Relaxed structures from a DFT study of an O vacancy near the interface of amorphous HfO2 on amorphous SiO2

They can include metastable forms and reference structures, such as a clean host or a free molecule. Learned potentials proposed many of the starting structures, and made any amorphous part.

A periodic cell (Hf80O299Si70, charge +1, net moment 1 μB), relaxed in HSE06:
449
Lattice="11 11 0 -11 11 0 0 0 24.3671" pbc="T T T"
Hf -2.96 7.35 0.132
O -3.988 14.687 0.055
O 7.03 14.697 0.072
Hf -2.985 18.373 0.131
Hf -7.653 10.783 0.218
Hf 3.266 10.765 0.236
Si -3.018 13.386 0.177
Si 7.978 13.377 0.178
O 0.754 8.687 0.446
O 1.209 3.273 0.557
O 1.168 14.286 0.561
O 0.841 19.781 0.614
Hf -6.656 7.611 0.899
Hf 4.311 7.611 0.884
O -3.961 12.271 0.949
O 7.006 12.268 0.921
O -1.704 2.808 1.064
Hf -0.401 4.624 1.137
O -1.705 13.828 1.065
Hf -0.417 15.654 1.131
O -4.74 8.025 1.214
O 6.218 8.023 1.203
Hf -0.22 10.294 1.245
O -9.311 11.296 1.284
O 1.56 11.259 1.272
O -1.96 8.721 1.385
O -1.999 19.724 1.39
Hf -0.149 21.479 1.408
O -2.273 5.83 1.471
Hf -3.726 10.095 1.474
Hf 7.249 10.101 1.472
O -2.29 16.85 1.492
O -7.51 9.312 1.866
O 3.394 9.279 1.87
O -6.977 11.924 1.864
O 3.939 11.891 1.876
O -1.936 11.151 1.955
O 8.997 11.153 1.976
Hf -8.731 13.134 2.055
Hf 2.192 13.111 2.07
O 0.657 5.864 2.289
O 0.654 16.902 2.264
O 3.454 6.708 2.473
O -6.824 14.405 2.539
O 4.181 14.39 2.506
O 3.443 17.728 2.469
Hf -5.329 12.976 2.709
Hf 5.635 12.963 2.683
O 0.142 1.365 2.882
O 0.219 9.096 2.929
O -5.143 10.817 2.933
O 5.806 10.806 2.916
O 0.207 12.562 2.976
O -3.606 14.039 2.986
O 7.363 14.016 2.957
O 0.185 20.177 2.997
Hf -1.773 1.892 3.093
Hf -1.74 12.897 3.078
O -1.19 4.126 3.212
Hf -3.106 4.967 3.184
Hf 1.649 7.623 3.227
O -1.163 15.15 3.212
Hf -3.076 15.989 3.218
Hf 1.63 18.677 3.187
O -3.435 9.164 3.291
O 7.519 9.162 3.298
O 1.492 3.448 3.398
Hf -1.648 8.294 3.411
O 1.625 14.547 3.414
Hf -1.676 19.328 3.381
Hf -7.26 10.485 3.491
Hf 3.696 10.465 3.496
O -5.029 5.503 3.613
O -4.994 16.535 3.648
Hf 4.036 5.113 3.691
Hf 3.982 16.086 3.66
O -8.448 12.036 3.905
O 2.539 12.025 3.932
Hf 0.39 4.986 4.314
O -2.658 6.675 4.295
O -2.793 11.607 4.348
Hf 0.411 16.03 4.29
O -2.649 17.711 4.331
O -0.071 7.107 4.406
O -8.247 8.797 4.442
O 8.163 11.615 4.359
O -0.073 18.148 4.365
O 2.745 8.764 4.474
O 2.206 5.974 4.589
O -5.645 12.706 4.636
O 5.348 12.703 4.624
O 2.197 17.027 4.592
Hf -4.309 10.12 4.84
Hf 6.654 10.137 4.836
Hf 1.121 1.98 4.979
Hf 1.113 13.014 4.981
O -1.003 2.329 5.155
O -6.305 10.184 5.208
O 4.666 10.187 5.209
O -1.008 13.346 5.182
O 3.896 3.905 5.335
O -1.703 9.085 5.306
O 3.867 14.91 5.332
O -1.723 20.133 5.29
O -3.348 4.435 5.412
O -4.839 8.196 5.43
O -3.333 15.467 5.448
O 6.155 8.211 5.467
Hf -4.441 6.245 5.639
O 4.502 6.313 5.573
O 4.499 17.304 5.561
O -10.722 11.178 5.674
O 0.283 11.2 5.685
Hf -4.431 17.27 5.676
O 1.282 3.878 5.809
O 1.246 14.906 5.822
O -0.815 5.299 6.007
O -0.808 16.343 5.967
Hf -6.866 8.375 6.109
Hf 4.124 8.387 6.139
Hf -1.799 11.406 6.086
Hf 9.189 11.351 6.068
Hf -1.16 7.302 6.211
Hf -1.166 18.34 6.159
Hf -6.551 13.211 6.346
Hf 4.44 13.214 6.323
Hf -1.916 3.631 6.551
Hf 2.754 5.162 6.585
O -8.577 12.639 6.614
O 2.421 12.673 6.625
Hf -1.876 14.667 6.555
Hf 2.732 16.163 6.578
O -3.686 10.697 6.682
O 7.292 10.677 6.686
O -2.947 6.782 7.041
O 0.456 8.06 7.129
O 8.375 12.85 7.147
O -2.901 17.82 7.08
Hf 0.819 10.102 7.22
O -2.617 12.893 7.174
O 0.41 19.071 7.181
Hf 0.824 21.116 7.218
O -8.242 9.689 7.366
O 2.769 9.712 7.351
O 3.146 18.021 7.417
O 3.162 7.024 7.456
O -6.107 11.568 7.534
O 4.874 11.578 7.529
O -5.093 13.891 7.61
O 5.898 13.904 7.579
O 9.81 10.324 7.765
O -1.184 10.367 7.765
O 3.42 3.689 7.944
O -5.92 8.738 7.877
O 5.076 8.756 7.907
O 0.019 3.056 8.01
O 1.254 5.528 8.018
O 3.404 14.724 7.955
O 1.199 16.561 8.044
O -5.17 5.782 8.108
O 0.037 14.071 8.083
O -5.18 16.778 8.094
Hf -4.224 11.995 8.232
Hf 6.754 12.007 8.211
O -2.108 15.361 8.434
Hf 1.834 2.255 8.502
O -2.186 4.269 8.46
Hf 1.843 13.259 8.509
O -10.13 11.469 8.695
O 0.922 11.461 8.697
Hf 1.668 7.432 8.782
Hf 1.719 18.442 8.77
Hf -3.199 6.042 8.936
Hf -6.958 10.343 8.941
Hf 4.012 10.349 8.938
Hf -3.249 17.016 8.931
Hf -0.17 4.643 9.225
Hf 5.118 15.027 9.232
O -1.203 6.509 9.259
Hf -6.059 7.38 9.338
Hf 4.894 7.373 9.342
Hf -5.892 14.998 9.255
Hf -0.162 15.652 9.311
O -7.679 12.266 9.509
O 3.343 12.292 9.52
O 0.424 8.956 9.585
O -4.892 10.441 9.576
O 6.093 10.469 9.572
O 8.426 12.129 9.637
O -7.778 8.493 9.666
O 3.185 8.49 9.671
Hf -0.875 10.817 9.742
Hf 10.065 10.853 9.727
O -2.569 12.115 9.662
O -1.365 17.423 9.705
O 0.462 19.942 9.661
O -4.037 7.616 9.804
O 6.939 7.583 9.845
O 3.826 5.776 9.941
O 3.813 16.806 9.933
O 5.977 13.223 10.035
O -5.039 13.194 10.069
O -4.109 4.637 10.187
O -4.092 15.587 10.176
O 1.39 3.552 10.271
O 1.395 14.589 10.341
O 1.085 6.288 10.489
O 1.117 17.335 10.495
Hf -3.033 13.861 10.637
Hf 7.971 13.925 10.58
O -1.921 9.296 10.669
O 9.074 9.265 10.673
O -1.162 3.712 10.875
Hf -0.583 7.688 10.899
O -1.177 14.688 10.939
Hf -0.512 18.765 10.906
Hf -3.929 9.368 10.994
Hf 7.038 9.38 10.956
O -7.018 14.629 11.018
O 4.007 14.658 11.017
O -0.176 0.92 11.143
O -0.162 11.95 11.144
O -5.853 8.329 11.297
O 5.135 8.352 11.285
O -7.081 10.577 11.253
O 3.896 10.592 11.269
Hf -6.823 12.658 11.406
Hf 4.195 12.682 11.396
Hf 2.629 16.102 11.446
Hf 2.598 5.075 11.453
Hf 0.268 2.642 11.886
O -2.013 6.663 11.911
Hf 0.296 13.64 11.943
Si -6.811 9.296 12.196
Si 4.183 9.312 12.204
O -3.689 10.893 12.188
O 7.353 10.877 12.16
O -8.65 12.866 12.349
O 2.389 12.91 12.379
O 7.862 13.423 12.434
O -3.183 13.43 12.496
O 0.367 7.935 12.577
O 0.217 18.647 12.694
O -5.6 12.552 12.932
O 5.447 12.553 12.893
O 1.051 4.366 12.951
O 3.498 5.898 13.015
O -3.733 8.22 12.99
O 7.324 8.193 12.952
O -8.114 8.719 12.965
O 2.952 8.69 13.036
Si 7.008 12.178 13.042
O 3.5 16.933 13.015
Si -4.039 12.176 13.091
O 0.987 15.375 13.064
Si -2.59 7.079 13.334
O -5.803 9.723 13.423
O 5.238 9.727 13.401
Si -2.542 18.106 13.423
O 0.295 1.968 13.771
Si -9.207 12.408 13.837
O 0.353 12.922 13.821
O -9.209 10.825 13.941
Si 1.873 12.423 13.875
O 1.981 10.848 13.986
Si 0.073 7.634 14.123
Si 6.189 8.653 14.119
O -3.221 16.796 14.053
O -1.332 4.191 14.227
O -3.269 5.885 14.171
Si -4.823 8.682 14.164
O -1.528 7.821 14.312
Si -8.735 9.363 14.334
Si 0.04 18.523 14.285
Si 0.261 4.586 14.403
Si 4.351 6.03 14.369
O 5.428 7.269 14.352
Si 2.319 9.351 14.392
Si 4.338 17.06 14.383
O -5.627 7.326 14.454
O -1.347 15.105 14.454
Si 0.252 15.509 14.545
O -1.557 18.812 14.492
O 0.452 6.165 14.627
O -3.588 11.911 14.617
O 7.446 11.9 14.57
O -5.947 15.585 14.616
O 5.092 15.637 14.589
O -8.23 13.057 14.917
O 2.838 13.104 14.948
O 0.379 17.087 14.871
O 0.989 8.656 14.958
O 0.995 19.604 14.959
Si -2.564 4.777 15.125
Si -2.63 15.767 15.197
O -3.92 9.392 15.303
O 7.081 9.352 15.262
O -7.63 9.396 15.494
O 3.4 9.324 15.589
O -3.745 3.831 15.724
Si 7.638 10.835 15.743
O 3.465 17.287 15.747
O 0.722 3.908 15.79
O 3.568 6.345 15.767
Si -3.255 10.839 15.755
O -3.811 14.804 15.757
O 0.76 14.819 15.909
Si 5.644 14.937 15.946
Si -5.431 14.863 15.98
O -1.676 10.916 16.159
O 5.025 13.473 16.243
O 9.162 10.903 16.299
O -6.085 13.404 16.272
O -1.82 5.429 16.397
Si -7.641 12.966 16.415
Si 3.5 12.985 16.413
O -2.093 16.648 16.436
O 0.256 1.475 16.822
O 0.44 12.357 16.9
Si -7.598 9.95 17.006
O 6.717 11.218 17.002
O -7.957 11.51 17.011
O 3.316 11.508 16.995
Si 0.867 2.975 17.096
Si 3.402 9.919 17.087
O -3.951 11.237 17.146
Si 4.333 6.219 17.201
Si 1.002 13.874 17.191
O -5.975 15.745 17.238
O 5.085 15.833 17.195
Si 4.159 17.172 17.214
O 2.466 2.932 17.361
O 5.621 7.187 17.367
Si -0.908 11.605 17.424
O 2.605 13.891 17.413
O -5.804 7.366 17.549
O -6.106 9.896 17.497
Si 9.984 11.687 17.463
O 4.787 9.611 17.802
Si -2.116 5.721 17.948
O -8.516 9.03 17.949
O 2.327 9.152 18.014
Si -2.009 16.741 18.041
O -3.484 6.5 18.058
Si -4.768 10.342 18.185
Si 6.168 10.296 18.187
O -1.743 12.76 18.223
O 9.112 12.833 18.232
O 3.281 6.632 18.348
O 3.025 17.397 18.349
O 0.121 3.501 18.442
O -0.921 6.61 18.523
O 7.116 9.028 18.516
O -0.667 17.514 18.487
Si -4.595 7.471 18.613
O -4.011 8.976 18.609
O -0.622 10.485 18.559
O 10.401 10.64 18.625
O 0.29 14.366 18.563
Si 6.546 7.515 18.653
O -2.153 15.273 18.662
O -3.213 17.544 18.675
O -2.323 4.357 18.774
Si 2.649 18.838 19.036
Si -1.342 3.124 19.056
Si 2.597 7.931 19.058
Si -1.221 14.044 19.067
O -5.043 11.222 19.491
O 5.98 11.215 19.478
O 1.209 7.472 19.652
O 1.266 18.666 19.788
Si -0.339 7.21 19.888
Si -0.269 18.246 19.871
O -5.032 7.027 20.113
O 5.794 7.247 20.052
O -7.259 8.323 20.144
Si -1.091 10.194 20.084
Si 9.906 10.211 20.111
O -1.103 19.602 20.176
O 3.518 8.451 20.3
O -1.063 8.6 20.299
O -2.575 10.748 20.387
O 8.423 10.755 20.438
O -1.353 2.873 20.668
Si -3.98 11.486 20.66
Si 7.011 11.489 20.672
O -1.333 13.852 20.682
O -3.797 13.071 20.778
O 7.187 13.076 20.787
O -0.54 6.138 21.091
Si -6.23 7.508 21.095
Si 4.643 7.612 21.112
O -0.078 10.948 21.104
O -0.488 17.202 21.096
O -0.097 21.877 21.204
Si -2.67 2.846 21.621
Si -2.659 13.842 21.618
O 3.909 6.293 21.688
O 3.938 17.268 21.708
O -3.221 4.313 21.992
O -4.646 10.942 22.013
O 6.308 10.956 22.012
O -3.214 15.31 21.981
O -5.573 8.472 22.244
O 5.359 8.498 22.284
O 1.033 7.51 22.536
O 1.009 1.878 22.583
Si -0.331 6.573 22.639
Si -10.56 11.345 22.643
Si 0.429 11.35 22.574
O 0.989 12.886 22.58
O -5.814 15.239 22.644
O 5.186 15.215 22.682
Si -0.351 17.622 22.656
O 1.007 18.559 22.663
O 2.587 4.126 22.766
O 2.583 15.121 22.793
Si 3.865 5.157 22.853
O 1.724 10.296 22.904
Si 3.869 16.141 22.884
Si -4.846 9.712 22.998
Si 6.095 9.742 23.016
O -9.254 10.307 22.973
O 8.518 13.049 23.037
O -2.478 13.051 23.039
Si -4.325 4.625 23.143
O -1.573 7.433 23.14
Si -4.326 15.627 23.126
O -1.61 18.472 23.125
Si 1.977 2.816 23.501
Si 1.587 8.682 23.46
Si 1.945 13.817 23.517
O -4.229 6.156 23.556
O -4.224 17.152 23.552
Si 1.597 19.715 23.581
O -0.195 5.348 23.697
O -0.243 16.375 23.692
O 3.161 8.632 23.836
O -3.48 9.333 23.78
O 7.466 9.355 23.787
O -0.574 11.019 23.764
O -7.804 8.635 23.858
O 10.475 11.07 23.877
O -7.887 12.824 24.104
O 3.051 12.807 24.138
O 3.92 5.935 24.261
O -5.708 10.268 24.272
O 5.222 10.291 24.283
O 3.93 16.931 24.282

A periodic cell (Hf80O299Si70), relaxed in HSE06:
449
Lattice="11 11 0 -11 11 0 0 0 24.3671" pbc="T T T"
O -3.989 14.693 0.047
O 7.036 14.696 0.071
Hf -2.971 18.364 0.121
Hf -2.97 7.36 0.163
Hf -7.71 10.764 0.231
Hf 3.336 10.783 0.226
Si -3.03 13.382 0.166
Si 7.997 13.388 0.187
O 0.784 19.703 0.496
O 1.182 3.273 0.557
O 0.796 8.78 0.569
O 1.194 14.286 0.565
Hf -6.675 7.608 0.897
Hf 4.327 7.609 0.896
O -3.994 12.268 0.916
O 7.041 12.275 0.938
O -1.692 2.821 1.08
O -1.719 13.819 1.058
Hf -0.422 15.633 1.125
Hf -0.406 4.642 1.158
O -4.767 8.018 1.222
O 6.242 8.031 1.19
O -9.412 11.266 1.265
O 1.672 11.277 1.286
Hf -0.204 21.332 1.284
O -1.988 8.721 1.414
Hf -0.165 10.448 1.398
O -1.963 19.73 1.368
O -2.281 5.839 1.511
Hf -3.742 10.094 1.484
Hf 7.267 10.107 1.465
O -2.288 16.852 1.487
O -7.584 9.285 1.868
O 3.497 9.314 1.863
O -7.043 11.896 1.871
O 4.006 11.922 1.875
O -2.003 11.155 1.971
O 9.048 11.15 1.96
Hf -8.798 13.108 2.071
Hf 2.242 13.119 2.065
O 0.656 5.889 2.292
O 0.649 16.864 2.272
O 3.442 6.723 2.474
O -6.821 14.391 2.518
O 4.166 14.406 2.539
O 3.45 17.711 2.475
Hf -5.36 12.962 2.696
Hf 5.659 12.98 2.711
O -5.184 10.802 2.921
O 5.858 10.823 2.931
O 0.143 12.374 2.878
O 0.204 20.114 2.943
O 0.194 1.51 2.955
O 0.195 9.144 2.995
O -3.638 14.022 2.966
O 7.39 14.029 2.989
Hf -1.746 1.892 3.094
Hf -1.772 12.89 3.092
O -1.169 4.139 3.233
Hf -3.086 4.98 3.245
Hf 1.629 7.647 3.23
O -1.191 15.125 3.203
Hf -3.103 15.974 3.21
Hf 1.641 18.631 3.213
O 7.545 9.141 3.27
O -3.469 9.157 3.312
O 1.583 3.518 3.41
Hf -1.67 8.308 3.418
O 1.498 14.444 3.411
Hf -1.662 19.287 3.382
Hf -7.294 10.465 3.498
Hf 3.741 10.481 3.496
O -5.022 16.507 3.641
Hf 3.996 5.088 3.675
O -5.007 5.522 3.656
Hf 4.022 16.108 3.697
O -8.462 12.02 3.922
O 2.54 12.022 3.914
Hf 0.402 5.01 4.326
O -2.647 6.694 4.348
O 8.197 11.594 4.349
Hf 0.389 15.986 4.302
O -2.649 17.678 4.316
O -0.079 7.121 4.403
O 2.762 8.789 4.446
O -2.828 11.607 4.359
O -0.071 18.115 4.382
O -8.265 8.77 4.464
O 2.2 6.008 4.601
O -5.657 12.692 4.63
O 5.332 12.716 4.631
O 2.193 16.98 4.581
Hf -4.343 10.123 4.848
Hf 6.698 10.092 4.838
Hf 1.114 2.001 4.983
Hf 1.121 12.976 4.996
O -1.01 2.334 5.182
O -6.334 10.176 5.211
O 4.71 10.173 5.201
O -0.998 13.324 5.153
O 3.89 3.9 5.332
O -1.715 9.108 5.317
O 3.865 14.907 5.339
O -1.723 20.096 5.278
O -3.34 4.451 5.446
O -3.337 15.436 5.432
O -4.857 8.193 5.46
O 6.167 8.176 5.45
O 4.491 6.303 5.573
O 4.482 17.303 5.588
Hf -4.451 6.251 5.709
O -10.722 11.183 5.666
O 0.286 11.173 5.698
Hf -4.448 17.23 5.687
O 1.275 3.893 5.818
O 1.256 14.883 5.817
O -0.811 5.313 6.02
O -0.817 16.311 5.981
Hf -6.888 8.376 6.141
Hf 4.127 8.379 6.125
Hf -1.8 11.351 6.074
Hf 9.194 11.373 6.081
Hf -1.173 7.31 6.213
Hf -1.165 18.313 6.174
Hf -6.555 13.204 6.343
Hf 4.439 13.219 6.347
Hf -1.901 3.634 6.577
Hf 2.76 5.161 6.591
O -8.578 12.645 6.615
O 2.419 12.66 6.626
Hf -1.888 14.63 6.562
Hf 2.721 16.161 6.596
O -3.7 10.67 6.689
O 7.309 10.666 6.683
O -2.942 6.801 7.075
O 0.455 8.05 7.13
O -2.616 12.851 7.149
O -2.911 17.79 7.064
Hf 0.824 10.087 7.245
O 8.359 12.858 7.15
O 0.416 19.065 7.169
Hf 0.83 21.105 7.201
O 2.775 9.715 7.334
O 3.15 7.028 7.441
O -8.229 9.708 7.352
O 3.115 18.027 7.441
O -6.112 11.563 7.535
O 4.881 11.569 7.524
O -5.087 13.882 7.598
O 5.897 13.899 7.597
O -1.193 10.346 7.772
O 9.822 10.332 7.756
O 3.424 3.682 7.939
O -5.928 8.735 7.9
O 5.079 8.742 7.884
O 0.016 3.052 8.012
O 1.261 5.516 8.031
O 0.026 14.052 8.045
O 3.404 14.709 7.955
O 1.196 16.543 8.031
O -5.163 5.783 8.091
O -5.174 16.763 8.065
Hf -4.226 11.986 8.226
Hf 6.757 11.984 8.227
Hf 1.833 2.243 8.506
O -2.182 4.267 8.48
Hf 1.834 13.25 8.523
O -2.155 15.288 8.451
O -10.098 11.445 8.689
O 0.905 11.46 8.71
Hf 1.671 7.42 8.785
Hf 1.663 18.431 8.815
Hf -6.969 10.341 8.947
Hf 4.029 10.338 8.94
Hf -3.233 17.015 8.933
Hf -3.201 6.039 8.962
Hf -0.166 4.637 9.239
Hf -5.889 15 9.242
Hf 5.116 15.014 9.246
O -1.203 6.499 9.278
Hf 4.899 7.369 9.33
Hf -0.17 15.63 9.286
Hf -6.088 7.371 9.353
O -7.667 12.273 9.512
O 3.34 12.27 9.513
O -1.303 17.428 9.535
O 3.186 8.488 9.65
O 0.428 8.95 9.579
O -4.896 10.444 9.581
O 6.083 10.449 9.569
O -2.569 12.124 9.649
O 8.434 12.111 9.633
O -7.808 8.489 9.67
Hf -0.895 10.819 9.743
Hf 10.097 10.79 9.735
O 0.407 19.915 9.67
O -4.058 7.602 9.822
O 6.934 7.586 9.806
O 3.817 5.773 9.917
O 3.813 16.786 9.941
O 5.975 13.208 10.043
O -5.032 13.199 10.058
O -4.113 4.621 10.186
O -4.109 15.605 10.179
O 1.397 3.545 10.271
O 1.386 14.546 10.316
O 1.087 6.285 10.498
O 1.088 17.263 10.496
Hf -3.027 13.886 10.61
Hf 7.982 13.899 10.571
O -1.928 9.283 10.657
O 9.064 9.26 10.667
O -1.154 3.699 10.884
Hf -0.576 7.69 10.902
O -1.171 14.699 10.93
Hf -3.936 9.362 10.993
Hf 7.057 9.352 10.986
O -7.004 14.635 11.015
O 3.991 14.635 11.014
Hf -0.589 18.673 10.981
O -0.166 0.915 11.126
O -0.18 11.941 11.152
O -5.864 8.336 11.298
O 5.119 8.327 11.268
O -7.082 10.584 11.261
O 3.905 10.577 11.279
Hf 2.606 5.074 11.448
Hf -6.799 12.665 11.402
Hf 4.194 12.661 11.399
Hf 2.609 16.077 11.464
Hf 0.282 2.625 11.884
O -2 6.658 11.921
Hf 0.281 13.632 11.944
O 7.342 10.909 12.121
Si -6.807 9.308 12.209
Si 4.206 9.295 12.213
O -3.663 10.886 12.178
O -8.629 12.878 12.342
O 2.379 12.89 12.369
O 7.852 13.44 12.433
O -3.151 13.422 12.467
O 0.372 7.948 12.58
O 0.418 18.692 12.638
O 7.325 8.206 12.883
O -5.567 12.553 12.922
O 5.437 12.56 12.904
O 1.054 4.361 12.953
O 3.495 5.925 12.992
O -3.721 8.218 12.991
O -8.08 8.715 12.998
O 2.963 8.694 13.047
Si 7.002 12.186 13.031
O 1.028 15.366 13.038
O 3.517 16.918 13.005
Si -4.005 12.176 13.075
Si -2.425 18.068 13.097
Si -2.578 7.079 13.342
O -5.779 9.735 13.421
O 5.273 9.697 13.396
O 0.321 1.953 13.773
Si -9.17 12.424 13.837
O 0.345 12.913 13.816
Si 1.866 12.419 13.869
O -3.189 16.841 13.914
O -9.118 10.848 13.962
O 1.976 10.846 14.005
Si 0.083 7.637 14.125
Si 6.26 8.616 14.085
O -1.325 4.181 14.249
O -3.255 5.886 14.183
Si -4.814 8.681 14.161
Si 0.056 18.559 14.202
Si 4.358 6.049 14.345
O -1.518 7.827 14.318
O -1.538 18.796 14.316
Si 0.27 4.582 14.404
O -5.617 7.323 14.437
O 5.452 7.26 14.352
Si -8.724 9.361 14.354
Si 2.332 9.351 14.4
O -1.32 15.157 14.39
Si 4.35 17.055 14.372
Si 0.269 15.559 14.513
O 0.452 6.163 14.623
O -3.548 11.905 14.6
O 7.455 11.894 14.551
O -5.976 15.586 14.575
O 5.108 15.635 14.591
O 0.438 17.128 14.815
O -8.201 13.111 14.905
O 2.833 13.118 14.933
O 0.971 19.647 14.95
O 1.004 8.648 14.966
Si -2.555 4.777 15.14
Si -2.627 15.86 15.075
O 7.124 9.337 15.242
O -3.92 9.388 15.308
O -7.622 9.364 15.525
O 3.411 9.334 15.597
O -3.738 3.83 15.74
O 3.563 6.361 15.741
Si 7.666 10.818 15.711
O -3.791 14.872 15.668
O 3.485 17.287 15.739
O 0.738 3.914 15.796
Si -3.267 10.841 15.759
O 0.754 14.847 15.879
Si -5.4 14.9 15.931
Si 5.648 14.932 15.951
O -1.702 10.893 16.217
O 5.012 13.473 16.248
O 9.193 10.921 16.258
O -6.045 13.439 16.255
O -1.816 5.442 16.41
Si -7.598 12.996 16.395
Si 3.48 12.999 16.404
O -2.092 16.699 16.356
O 0.294 1.474 16.818
O 0.409 12.385 16.886
Si -7.607 9.959 17.02
O 6.758 11.208 16.98
O -7.906 11.529 16.969
O 3.269 11.524 16.987
Si 0.901 2.975 17.096
Si 3.398 9.939 17.089
O -4.025 11.259 17.113
Si 4.322 6.239 17.176
Si 0.979 13.904 17.162
O -5.938 15.788 17.194
O 5.094 15.83 17.201
Si 4.192 17.187 17.199
O 2.501 2.941 17.358
O 5.569 7.248 17.384
Si -0.917 11.622 17.447
Si 10.012 11.682 17.434
O 2.583 13.912 17.396
O -5.737 7.358 17.499
O -6.144 9.862 17.589
O 4.783 9.677 17.816
Si -2.078 5.718 17.969
O -8.559 9.071 17.967
O 2.336 9.149 18.013
Si -2.028 16.76 17.957
O -3.43 6.513 18.129
Si 6.183 10.325 18.178
Si -4.779 10.352 18.189
O -1.772 12.771 18.226
O 9.154 12.821 18.234
O 3.253 6.614 18.328
O 3.067 17.441 18.335
O 0.159 3.49 18.45
O -0.688 17.513 18.448
O -0.863 6.586 18.544
O 7.096 9.043 18.55
O 0.262 14.396 18.532
Si -4.566 7.494 18.602
O -3.98 9 18.579
O -0.588 10.54 18.611
O 10.414 10.605 18.574
O -2.183 15.291 18.584
O -3.231 17.56 18.601
Si 6.531 7.527 18.652
O -2.287 4.344 18.776
Si -1.251 14.079 19.034
Si 2.633 18.859 19.03
Si -1.305 3.112 19.059
Si 2.612 7.928 19.053
O 6.018 11.277 19.449
O -5.033 11.225 19.502
O 1.233 7.504 19.699
Si -0.289 18.222 19.84
O 1.251 18.625 19.762
Si -0.315 7.223 19.908
O -5.05 7.072 20.092
O 5.822 7.213 20.069
Si -1.084 10.21 20.12
Si 9.925 10.199 20.065
O -7.296 8.345 20.158
O -1.103 19.591 20.157
O 3.562 8.443 20.275
O -1.062 8.609 20.288
O -2.574 10.754 20.409
O 8.457 10.771 20.409
O -1.322 2.875 20.675
Si -3.979 11.493 20.677
Si 7.046 11.503 20.652
O -1.355 13.903 20.652
O -3.803 13.08 20.779
O 7.218 13.087 20.805
O -0.513 6.171 21.127
Si -6.244 7.532 21.084
Si 4.662 7.599 21.114
O -0.522 17.175 21.063
O -0.054 21.877 21.131
O -0.104 10.936 21.19
Si -2.637 2.858 21.632
Si -2.666 13.863 21.606
O 3.901 6.295 21.695
O 3.949 17.275 21.697
O -3.193 4.324 22
O 6.344 10.932 21.976
O -4.651 10.957 22.03
O -3.23 15.326 21.971
O -5.584 8.486 22.235
O 5.37 8.494 22.287
O 0.996 1.867 22.577
O 1.011 7.559 22.633
Si -10.558 11.327 22.59
Si 0.434 11.368 22.642
O 1.006 12.899 22.589
O -5.825 15.242 22.648
Si -0.348 17.586 22.624
O 1.025 18.508 22.579
Si -0.343 6.611 22.678
O 5.205 15.224 22.668
O 2.578 4.117 22.778
O 2.598 15.13 22.781
Si 3.852 5.157 22.861
O -9.258 10.284 22.93
Si 3.886 16.147 22.871
Si -4.874 9.723 23.008
Si 6.135 9.734 22.998
O 1.735 10.319 22.955
O -2.475 13.069 23.025
Si -4.309 4.631 23.144
O 8.55 13.064 23.05
Si -4.336 15.633 23.124
O -1.592 18.449 23.114
O -1.597 7.462 23.157
Si 1.955 2.807 23.508
Si 1.971 13.828 23.516
Si 1.597 19.674 23.498
O -4.221 6.158 23.565
Si 1.581 8.726 23.556
O -4.231 17.158 23.551
O -0.218 5.376 23.723
O -0.238 16.35 23.676
O -7.82 8.613 23.84
O -3.514 9.34 23.8
O 7.504 9.347 23.771
O 10.44 11.013 23.783
O 3.175 8.647 23.864
O -0.531 11.085 23.873
O -7.926 12.801 24.114
O 3.095 12.829 24.126
O 3.913 5.936 24.266
O -5.765 10.26 24.267
O 5.288 10.316 24.267
O 3.938 16.929 24.275
